Relaxed structures from a DFT study of an ordered monolayer of the thiol C8H18S (R-SH → RS* + ½ H2, R = octyl) on bare Pt(111)

They can include metastable forms, forms that only their symmetry keeps from distorting, and reference structures, such as a clean host or a free molecule. Many lattices were held, and may come from another functional. Learned potentials proposed many of the starting structures, and made any amorphous part.

A slab (8 C, 17 H, 12 Pt and 1 S atoms), relaxed in rev-vdW-DF2 with the first 6 atoms held:
38
Lattice="-4.1634 2.4037 0 0 -4.8075 0 0 0 36" pbc="T T F"
Pt 0 -3.205 1
Pt -1.388 -0.801 1
Pt -2.776 1.603 1
Pt -2.776 -1.603 3.266
Pt 0 -1.603 3.266
Pt -1.388 0.801 3.266
Pt -1.379 -2.4 5.529
Pt -0.032 -4.781 5.576
Pt -2.768 -0.043 5.571
Pt -2.873 1.54 7.729
Pt -0.104 -3.303 7.982
Pt -1.532 -0.849 7.978
S -0.902 -2.13 9.816
H -3.494 -2.751 10.267
C -3.781 1.144 10.811
H -2.899 0.483 10.863
H -1.142 -0.38 12.062
C -0.184 -0.92 12.185
H -3.182 -1.524 12.408
H -0.414 -1.845 12.747
C -3.385 -2.446 12.985
H -2.408 -2.96 13.082
H -0.726 -3.98 14.276
C -3.906 -2.077 14.373
H -2.774 -0.248 14.554
H -4.093 1.809 14.957
C -2.948 -1.171 15.141
H -1.962 -1.669 15.214
H -0.242 -2.69 16.481
C -3.424 -0.795 16.544
H -2.275 1.024 16.7
H -3.597 -1.714 17.135
H -1.456 -0.404 17.33
C -2.437 0.102 17.288
C -2.889 0.463 18.702
H -3.855 0.995 18.688
H -2.158 1.113 19.208
H -3.019 -0.44 19.32

A slab (8 C, 17 H, 12 Pt and 1 S atoms), relaxed in rev-vdW-DF2 with the first 6 atoms held:
38
Lattice="-4.1634 2.4037 0 0 -4.8075 0 0 0 36" pbc="T T F"
Pt 0 -3.205 1
Pt -1.388 -0.801 1
Pt -2.776 1.603 1
Pt -2.776 -1.603 3.266
Pt 0 -1.603 3.266
Pt -1.388 0.801 3.266
Pt -1.384 -2.413 5.531
Pt -4.122 -2.391 5.574
Pt -2.812 0.014 5.578
Pt -1.383 -0.684 7.736
Pt -2.809 -3.071 7.981
Pt -4.123 -0.669 7.983
S -1.387 -2.879 9.78
H -1.422 -0.438 10.431
C -1.396 0.522 10.965
H -3.441 -2.023 11.311
H -2.346 0.643 11.519
C -0.185 -4.156 11.882
H -0.053 -3.096 12.175
H -0.408 -1.262 12.882
C -0.298 -0.195 13.15
H -2.336 -2.715 13.568
H -1.226 0.074 13.692
C -3.268 -2.419 14.088
H -3.151 -1.342 14.317
H -3.51 0.53 15.168
C -3.408 1.609 15.392
H -1.297 -3.281 15.884
H -0.192 -0.505 15.887
C -2.251 -2.99 16.366
H -2.153 -1.91 16.587
H -2.472 -0.037 17.45
C -2.42 1.045 17.674
H -3.397 1.302 18.123
H -0.319 -3.762 18.263
C -1.304 -3.5 18.683
H -1.269 -2.435 18.965
H -1.444 0.723 19.605

A slab (8 C, 17 H, 12 Pt and 1 S atoms), relaxed in rev-vdW-DF2 with the first 6 atoms held:
38
Lattice="-4.1634 2.4037 0 0 -4.8075 0 0 0 36" pbc="T T F"
Pt 0 -3.205 1
Pt -1.388 -0.801 1
Pt -2.776 1.603 1
Pt -2.776 -1.603 3.266
Pt 0 -1.603 3.266
Pt -1.388 0.801 3.266
Pt -2.765 0.006 5.527
Pt -1.414 -2.377 5.567
Pt -4.152 2.363 5.579
Pt -0.103 -3.251 7.735
Pt -1.498 -0.896 7.965
Pt -2.902 1.576 7.978
S -2.346 0.247 9.792
H -0.004 -4.18 10.374
C -0.958 -4.12 10.92
H -0.707 -2 11.021
H -1.003 -0.148 11.638
C -1.096 -2.803 11.666
H -2.16 -2.573 11.869
H -3.475 -0.91 12.774
C -0.319 -2.902 12.986
H -3.681 1.5 13.212
H -0.821 -3.65 13.627
C -0.151 -1.609 13.779
H -1.134 -1.112 13.902
H -2.753 -0.022 15.032
C -3.696 0.545 15.156
H -2.722 -2.345 15.387
H -0.204 -2.518 15.738
C -3.412 1.812 15.958
H -0.185 -0.012 16.073
H -1.881 0.955 17.215
C -2.821 1.524 17.338
H -1.854 -1.35 17.64
H -3.506 0.859 17.894
C -2.551 -2.027 18.161
H -3.481 -1.465 18.344
H -2.112 -2.275 19.141

A slab (16 C, 34 H, 28 Pt and 2 S atoms), relaxed in rev-vdW-DF2 with the first 14 atoms held:
80
Lattice="-9.7146 -2.4037 0 0 -4.8075 0 0 0 36" pbc="T T F"
Pt -6.939 -5.609 1
Pt -4.163 -5.609 1
Pt -8.327 -3.205 1
Pt -5.551 -3.205 1
Pt -2.776 -3.205 1
Pt 0 -3.205 1
Pt -1.388 -0.801 1
Pt -8.327 -6.41 3.266
Pt -6.939 -4.006 3.266
Pt -4.163 -4.006 3.266
Pt -1.388 -4.006 3.266
Pt -5.551 -1.603 3.266
Pt -2.776 -1.603 3.266
Pt 0 -1.603 3.266
Pt -8.324 -4.807 5.512
Pt -1.426 -2.387 5.507
Pt -0.007 -0.01 5.517
Pt -5.538 -4.798 5.552
Pt -2.778 -4.816 5.591
Pt -6.941 -2.462 5.646
Pt -4.206 -2.361 5.603
Pt -0.054 -3.179 7.71
Pt -7.017 -5.601 7.79
Pt -2.8 -3.177 7.81
Pt -1.48 -0.773 7.934
Pt -4.236 -5.657 7.989
Pt -8.364 -3.176 7.965
Pt -5.633 -3.206 8.029
S -4.679 -4.32 9.826
S -0.09 -0.571 9.771
H -6.806 -5.47 10.124
H -9.344 -5.293 10.379
C -6.08 -5.001 10.821
H -2.045 -2.789 10.81
C -0.032 -2.012 10.907
H -6.564 -4.111 11.261
H -5.12 -2.037 11.414
C -1.38 -2.309 11.555
H -9.01 -4.099 11.671
C -5.632 -5.987 11.891
H -1.878 -1.366 11.857
H -7.568 -2.135 11.995
H -0.649 -4.128 12.469
H -4.895 -5.515 12.568
C -6.851 -6.461 12.691
H -3.14 -4.126 12.795
C -1.182 -3.208 12.779
H -7.384 -5.579 13.098
C -2.474 -3.59 13.499
H -5.994 -3.496 13.465
H -0.509 -2.698 13.496
H -3.018 -2.673 13.799
C -6.531 -2.604 13.844
H -8.48 -3.541 13.891
H -1.663 -0.564 14.423
H -5.833 -2.11 14.547
C -7.79 -3.036 14.597
C -2.204 -4.455 14.732
H -4.145 -5.405 14.851
H -8.333 -2.136 14.946
H -1.512 -3.915 15.408
H -6.967 -4.852 15.451
C -3.455 -4.848 15.515
H -9.454 -4.931 15.759
C -7.529 -3.958 15.787
H -4.003 -3.936 15.823
H -2.581 -1.789 16.438
C -8.814 -4.398 16.488
H -6.87 -3.446 16.515
C -3.146 -0.889 16.749
H -9.388 -3.502 16.791
H -5.074 -1.9 16.882
H -8.001 -6.193 17.426
H -2.47 -5.129 17.416
C -4.397 -1.307 17.52
C -8.566 -5.288 17.704
H -4.963 -5.233 17.866
H -9.511 -5.61 18.17
H -4.148 -1.916 18.402
H -7.979 -4.756 18.47

A slab (16 C, 34 H, 28 Pt and 2 S atoms), relaxed in rev-vdW-DF2 with the first 14 atoms held:
80
Lattice="-9.7146 -2.4037 0 0 -4.8075 0 0 0 36" pbc="T T F"
Pt -6.939 -5.609 1
Pt -4.163 -5.609 1
Pt -8.327 -3.205 1
Pt -5.551 -3.205 1
Pt -2.776 -3.205 1
Pt 0 -3.205 1
Pt -1.388 -0.801 1
Pt -8.327 -6.41 3.266
Pt -6.939 -4.006 3.266
Pt -4.163 -4.006 3.266
Pt -1.388 -4.006 3.266
Pt -5.551 -1.603 3.266
Pt -2.776 -1.603 3.266
Pt 0 -1.603 3.266
Pt -8.323 -4.791 5.535
Pt -5.563 -4.819 5.513
Pt -2.756 -4.797 5.548
Pt -4.132 -2.432 5.539
Pt -9.702 -2.435 5.589
Pt -6.966 -2.36 5.582
Pt -1.404 -2.369 5.593
Pt -4.246 -5.653 7.785
Pt -5.576 -3.223 7.752
Pt -0.053 -3.237 7.753
Pt -6.97 -5.662 7.959
Pt -8.413 -3.215 7.986
Pt -2.865 -3.234 7.983
Pt -1.457 -0.877 8.006
S -2.388 -4.58 9.812
S -7.727 -4.469 9.801
H -5.725 -3.072 10.059
H -0.337 -3.346 10.273
C -6.43 -3.572 10.754
C -1.115 -3.81 10.902
H -5.131 -5.251 11.125
H -6.985 -2.78 11.29
H 0 -0.807 11.274
H -1.652 -3.004 11.438
C -5.697 -4.5 11.708
C -0.528 -4.839 11.861
H -4.011 -3.174 11.974
H -8.491 -6.055 12.28
H -6.421 -5.054 12.335
H -1.337 -0.546 12.413
C -4.749 -3.705 12.607
C -9.277 -6.586 12.851
H -3.443 -5.356 13.109
H -5.32 -2.917 13.136
H -8.066 -3.53 13.267
H -0.097 -3.399 13.422
C -4.024 -4.573 13.633
C -8.624 -2.757 13.829
H -2.358 -3.225 13.935
H -6.919 -6.304 14.246
H -4.77 -5.112 14.249
H -9.408 -3.301 14.39
C -3.107 -3.764 14.549
C -7.688 -2.056 14.813
H -3.7 -2.978 15.055
H -1.791 -0.587 15.095
H -6.383 -3.73 15.249
H -8.258 -6.099 15.374
C -2.388 -4.609 15.598
C -6.996 -2.993 15.802
H -0.741 -3.245 15.9
H -3.136 -5.15 16.211
H -7.756 -3.583 16.349
H -5.361 -1.655 16.254
C -1.484 -3.787 16.517
C -6.117 -2.246 16.806
H -2.086 -3.007 17.018
H -0.158 -0.616 17.085
H -6.737 -6.316 17.349
H -4.782 -3.904 17.288
C -0.764 -4.636 17.564
C -5.42 -3.169 17.805
H -1.486 -5.136 18.231
H -0.092 -4.03 18.192
H -6.156 -3.732 18.402
H -4.784 -2.604 18.504

A slab (16 C, 34 H, 28 Pt and 2 S atoms), relaxed in rev-vdW-DF2 with the first 14 atoms held:
80
Lattice="-9.7146 -2.4037 0 0 -4.8075 0 0 0 36" pbc="T T F"
Pt -6.939 -5.609 1
Pt -4.163 -5.609 1
Pt -8.327 -3.205 1
Pt -5.551 -3.205 1
Pt -2.776 -3.205 1
Pt 0 -3.205 1
Pt -1.388 -0.801 1
Pt -8.327 -6.41 3.266
Pt -6.939 -4.006 3.266
Pt -4.163 -4.006 3.266
Pt -1.388 -4.006 3.266
Pt -5.551 -1.603 3.266
Pt -2.776 -1.603 3.266
Pt 0 -1.603 3.266
Pt -8.326 -4.799 5.52
Pt -1.39 -2.402 5.543
Pt -2.754 -4.86 5.572
Pt -5.557 -4.8 5.551
Pt -0.019 -4.767 5.566
Pt -4.193 -2.454 5.572
Pt -6.922 -2.358 5.576
Pt -8.33 -3.213 7.729
Pt -4.163 -5.674 7.815
Pt -2.798 -3.272 7.815
Pt -6.937 -5.681 7.948
Pt -0.007 -3.283 7.908
Pt -5.502 -3.242 8.004
Pt -1.464 -0.843 7.986
S -0.375 -1.906 9.725
S -6.544 -4.315 9.779
H -4.503 -5.558 10.288
H -2.16 -3.466 10.302
C -5.334 -5.149 10.894
C -1.44 -2.874 10.893
H -9.588 -6.747 11.074
H -5.897 -5.999 11.325
H -4.266 -3.377 11.498
H -1.988 -2.13 11.498
C -0.515 -3.742 11.745
C -4.841 -4.193 11.972
H -8.746 -4.621 12.175
H -1.137 -4.465 12.306
H -3.162 -5.461 12.438
H -5.701 -3.721 12.486
C -9.363 -5.356 12.728
H -7.762 -1.996 12.898
C -3.971 -4.939 12.987
H -0.303 -2.362 13.4
H -4.57 -5.737 13.467
C -8.455 -6.255 13.568
H -2.754 -3.249 13.594
H -9.067 -7.032 14.068
H -7.019 -4.73 14.123
C -3.343 -4.059 14.067
H -1.691 -0.603 14.401
C -7.659 -5.485 14.622
H -4.138 -3.553 14.648
H -6.088 -2.145 14.889
C -2.445 -4.866 15.006
H -8.363 -4.908 15.255
C -6.799 -6.376 15.516
H -3.048 -0.843 15.504
H -1.129 -3.241 15.566
H -7.441 -2.323 16.011
H -5.362 -4.862 16.08
C -1.722 -4.033 16.063
H -0.079 -0.603 16.318
C -6.021 -5.597 16.578
H -2.464 -3.505 16.694
H -4.475 -2.292 16.916
C -0.805 -4.87 16.956
H -6.731 -5.002 17.183
H -9.155 -5.665 17.514
C -5.195 -1.69 17.496
H -1.403 -0.844 17.461
C -0.055 -4.039 17.997
H -5.841 -2.392 18.049
H -4.624 -5.912 18.235
H -9.101 -2.26 18.61
H -0.757 -3.53 18.678

A slab (8 C, 17 H, 16 Pt and 1 S atoms), relaxed in rev-vdW-DF2 with the first 8 atoms held:
42
Lattice="2.7756 4.8075 0 -2.7756 4.8075 0 0 0 36" pbc="T T F"
Pt 0 1.603 1
Pt -1.388 4.006 1
Pt 1.388 4.006 1
Pt 0 6.41 1
Pt 0 3.205 3.266
Pt -1.388 5.609 3.266
Pt 1.388 5.609 3.266
Pt 0 8.012 3.266
Pt -1.353 2.372 5.522
Pt 0.043 4.791 5.522
Pt -2.743 4.787 5.561
Pt 1.388 2.405 5.656
Pt -1.235 3.912 7.782
Pt 0.132 6.328 7.818
Pt 0.176 1.533 7.989
Pt 1.53 3.88 8.002
S 1.976 5.276 9.797
H -1.645 3.838 10.246
H -0.82 6.136 10.688
C -2.249 4.538 10.855
C -1.388 5.623 11.488
H -0.029 8.765 11.615
H 0.744 1.581 11.963
H 0.188 4.252 12.046
H 1.098 6.559 12.369
C -0.429 5.037 12.528
C 0.485 6.088 13.161
H -1.009 4.527 13.321
H -0.135 6.899 13.593
H 2.002 4.692 13.823
H 0.179 2.204 14.099
C 1.394 5.516 14.25
C -0.451 1.743 14.884
H 0.772 5.052 15.04
H -1.055 2.568 15.31
H -1.739 5.133 15.556
H -0.732 7.451 15.821
C 0.448 1.162 15.978
C -1.386 7.007 16.589
H -0.185 0.719 16.77
H 0.822 3.024 17.054
H -0.741 6.566 17.365

A slab (8 C, 17 H, 16 Pt and 1 S atoms), relaxed in rev-vdW-DF2 with the first 8 atoms held:
42
Lattice="2.7756 4.8075 0 -2.7756 4.8075 0 0 0 36" pbc="T T F"
Pt 0 1.603 1
Pt -1.388 4.006 1
Pt 1.388 4.006 1
Pt 0 6.41 1
Pt 0 3.205 3.266
Pt -1.388 5.609 3.266
Pt 1.388 5.609 3.266
Pt 0 8.012 3.266
Pt -1.384 2.427 5.531
Pt 1.379 2.427 5.53
Pt -0.003 4.824 5.551
Pt -0.001 9.588 5.633
Pt -0.006 1.681 7.799
Pt -0.004 6.521 7.799
Pt -1.421 4.11 7.992
Pt 1.41 4.106 7.98
S 0.007 4.271 9.806
H -0.285 1.88 10.257
H -0.647 7.099 10.654
C 0.037 2.754 10.855
C 1.418 2.543 11.465
H -0.727 2.952 11.63
H 1.776 3.487 11.921
H -1.765 5.312 12.057
H 0.696 5.663 12.343
C -1.38 6.242 12.521
C -0.007 5.976 13.14
H 0.677 1.7 13.32
H 0.397 6.923 13.551
H -0.469 3.981 13.841
H 2.024 4.291 14.07
C -0.042 4.921 14.246
C 1.326 4.626 14.862
H -0.738 5.247 15.042
H 1.756 5.564 15.266
H 0.832 2.645 15.573
H 0.574 7.717 15.789
C 1.279 3.576 15.972
C -0.12 8.079 16.565
H 0.597 3.922 16.771
H 0.327 8.983 17.011
H -0.175 7.31 17.352

A slab (8 C, 17 H, 16 Pt and 1 S atoms), relaxed in rev-vdW-DF2 with the first 8 atoms held:
42
Lattice="-5.5512 0 0 0 -4.8075 0 0 0 36" pbc="T T F"
Pt -2.776 -3.205 1
Pt 0 -3.205 1
Pt -4.163 -0.801 1
Pt -1.388 -0.801 1
Pt -4.163 -4.006 3.266
Pt -1.388 -4.006 3.266
Pt -2.776 -1.603 3.266
Pt 0 -1.603 3.266
Pt -2.727 -0.042 5.523
Pt -4.156 -2.48 5.563
Pt -1.343 -2.397 5.599
Pt -5.522 -0.034 5.56
Pt -2.655 -3.307 7.817
Pt -3.994 -0.924 7.795
Pt -5.36 -3.316 7.983
Pt -1.247 -0.961 7.982
S -0.772 -4.396 9.793
H -4.403 -1.047 10.229
H -3.573 -3.56 10.706
C -5.005 -0.351 10.843
C -4.139 -4.091 11.497
H -0.017 -0.941 11.592
H -4.777 -3.337 11.995
H -2.549 -0.658 12.01
H -1.661 -3.16 12.403
C -3.173 -4.701 12.515
C -2.272 -3.66 13.182
H -3.75 -0.432 13.293
H -2.899 -2.867 13.633
H -0.755 -0.266 13.803
H -5.356 -2.757 14.146
C -1.36 -4.261 14.251
C -0.428 -3.25 14.919
H -1.984 -4.746 15.028
H -1.026 -2.444 15.386
H -4.494 -4.705 15.503
H -3.476 -2.396 15.858
C -5.067 -3.884 15.971
C -4.105 -2.888 16.618
H -0.14 -4.358 16.752
H -4.653 -2.097 17.156
H -3.434 -3.381 17.339
